Relaxed surfaces of PtPdAlGa2 (P3m1)

Miller indices refer to the conventional cell with roughly a = 4.2 Å, c = 5.2 Å. A slab's termination, or an adsorbate's site, needn't be the most stable one. Unless it was free, the lattice is the bulk crystal's, which may come from another functional.

A (01-11) slab (3 Al, 6 Ga, 3 Pd and 3 Pt atoms), relaxed in RPBE with the first 8 atoms held:
15
Lattice="4.326 0 0 -2.163 6.4546 0 0 0 22.2581" pbc="T T F"
Ga 2.163 3.669 6.158
Pd 0 5.122 6.397
Al 0 0.114 6.717
Pt 2.163 1.396 7.366
Ga 0 2.928 7.758
Ga 0 5.622 8.941
Pd 0 0.764 9.337
Al 2.163 2.231 9.825
Pt 0 3.52 10.419
Ga 2.163 5.098 10.761
Ga 0 1.394 12.001
Pd 2.163 2.872 12.4
Al 0 4.275 12.985
Pt 2.163 5.632 13.279
Ga 2.163 0.592 13.592

A (01-11) slab with O added as an adsorbate (6 Al, 12 Ga, 1 O, 6 Pd and 6 Pt atoms), relaxed in RPBE with the first 14 atoms held:
31
Lattice="2.163 6.4546 0 -8.6519 0 0 0 0 22.2581" pbc="T T F"
Ga -6.489 0.622 6.128
Ga -2.163 0.622 6.128
Pt -6.489 5.654 6.441
Pt -2.163 5.654 6.441
Al -4.326 4.295 6.756
Al 0 4.295 6.756
Pd -6.489 2.894 7.34
Pd -2.163 2.894 7.34
Ga -4.326 1.418 7.73
Ga 0 1.418 7.73
Ga -6.489 5.141 8.941
Ga -2.163 5.141 8.941
Pt -4.326 3.522 9.32
Pt 0 3.522 9.32
Al -6.503 2.225 9.916
Al -2.149 2.196 9.892
Pd 0.03 0.746 10.446
Pd -4.359 0.806 10.395
Ga -4.31 5.682 10.763
Ga -0.035 5.664 10.777
Ga -4.228 2.972 11.931
Ga -0.038 2.987 11.958
Pt -2.122 1.362 12.37
Pt -6.528 1.418 12.45
Al -4.318 0.159 12.985
Al -0.002 0.226 13.23
Pd -4.134 5.117 13.274
Pd -0.198 5.122 13.309
Ga -6.368 3.568 13.652
Ga -2.147 3.575 13.669
O -6.546 5.295 14.376

A (01-11) slab with CO added as an adsorbate (6 Al, 1 C, 12 Ga, 1 O, 6 Pd and 6 Pt atoms), relaxed in RPBE with the first 16 atoms held:
32
Lattice="2.163 6.4546 0 -8.6519 0 0 0 0 22.2581" pbc="T T F"
Ga -6.489 3.669 6.158
Ga -2.163 3.669 6.158
Pd -4.326 5.122 6.397
Pd 0 5.122 6.397
Al -4.326 0.114 6.717
Al 0 0.114 6.717
Pt -6.489 1.396 7.366
Pt -2.163 1.396 7.366
Ga -4.326 2.928 7.758
Ga 0 2.928 7.758
Ga -4.326 5.622 8.941
Ga 0 5.622 8.941
Pd -4.326 0.764 9.337
Pd 0 0.764 9.337
Al -6.489 2.231 9.825
Al -2.163 2.231 9.825
Pt -4.321 3.518 10.407
Pt -0.004 3.518 10.42
Ga -2.158 5.084 10.731
Ga -6.483 5.162 10.907
Ga -0.003 1.325 12.034
Ga -4.312 1.391 11.959
Pd -6.496 2.905 12.364
Pd -2.146 2.876 12.427
Al -4.312 4.294 12.934
Al 0.003 4.292 12.945
Pt -2.157 5.641 13.246
Ga -2.193 0.643 13.617
Ga -6.439 0.663 13.584
Pt -6.474 5.592 13.672
C -6.465 5.296 15.57
O -6.458 5.121 16.715

A (01-11) slab with CO added as an adsorbate (6 Al, 1 C, 12 Ga, 1 O, 6 Pd and 6 Pt atoms), relaxed in RPBE with the first 14 atoms held:
32
Lattice="2.163 6.4546 0 -8.6519 0 0 0 0 22.2581" pbc="T T F"
Ga -6.489 0.622 6.128
Ga -2.163 0.622 6.128
Pt -6.489 5.654 6.441
Pt -2.163 5.654 6.441
Al -4.326 4.295 6.756
Al 0 4.295 6.756
Pd -6.489 2.894 7.34
Pd -2.163 2.894 7.34
Ga -4.326 1.418 7.73
Ga 0 1.418 7.73
Ga -6.489 5.141 8.941
Ga -2.163 5.141 8.941
Pt -4.326 3.522 9.32
Pt 0 3.522 9.32
Al -6.498 2.229 9.926
Al -2.155 2.23 9.911
Pd -4.334 0.776 10.374
Pd 0.009 0.772 10.389
Ga -4.328 5.687 10.734
Ga -0.006 5.62 10.875
Ga -4.333 2.95 11.94
Ga 0.003 2.991 12.015
Pt -2.158 1.372 12.344
Pt -6.499 1.43 12.403
Al -4.335 0.126 12.987
Al 0.001 0.125 13.003
Pd -4.321 5.144 13.28
Ga -2.209 3.638 13.542
Ga -6.446 3.677 13.578
Pd -0.019 5.137 13.674
C -0.018 5.337 15.645
O -0.025 5.451 16.794

A (01-11) slab (6 Al, 12 Ga, 6 Pd and 6 Pt atoms), relaxed in RPBE with the first 16 atoms held:
30
Lattice="2.163 6.4546 0 -8.6519 0 0 0 0 22.2581" pbc="T T F"
Ga -6.489 3.669 6.158
Ga -2.163 3.669 6.158
Pd -4.326 5.122 6.397
Pd 0 5.122 6.397
Al -4.326 0.114 6.717
Al 0 0.114 6.717
Pt -6.489 1.396 7.366
Pt -2.163 1.396 7.366
Ga -4.326 2.928 7.758
Ga 0 2.928 7.758
Ga -4.326 5.622 8.941
Ga 0 5.622 8.941
Pd -4.326 0.764 9.337
Pd 0 0.764 9.337
Al -6.489 2.231 9.825
Al -2.163 2.231 9.825
Pt -4.326 3.516 10.425
Pt 0 3.517 10.423
Ga -6.487 5.1 10.768
Ga -2.162 5.1 10.769
Ga -4.326 1.389 12.006
Ga 0.001 1.386 12.003
Pd -6.488 2.876 12.411
Pd -2.16 2.874 12.409
Al -4.321 4.276 12.982
Al 0.004 4.273 12.984
Pt -6.486 5.628 13.294
Pt -2.16 5.63 13.295
Ga -6.488 0.617 13.632
Ga -2.159 0.613 13.63
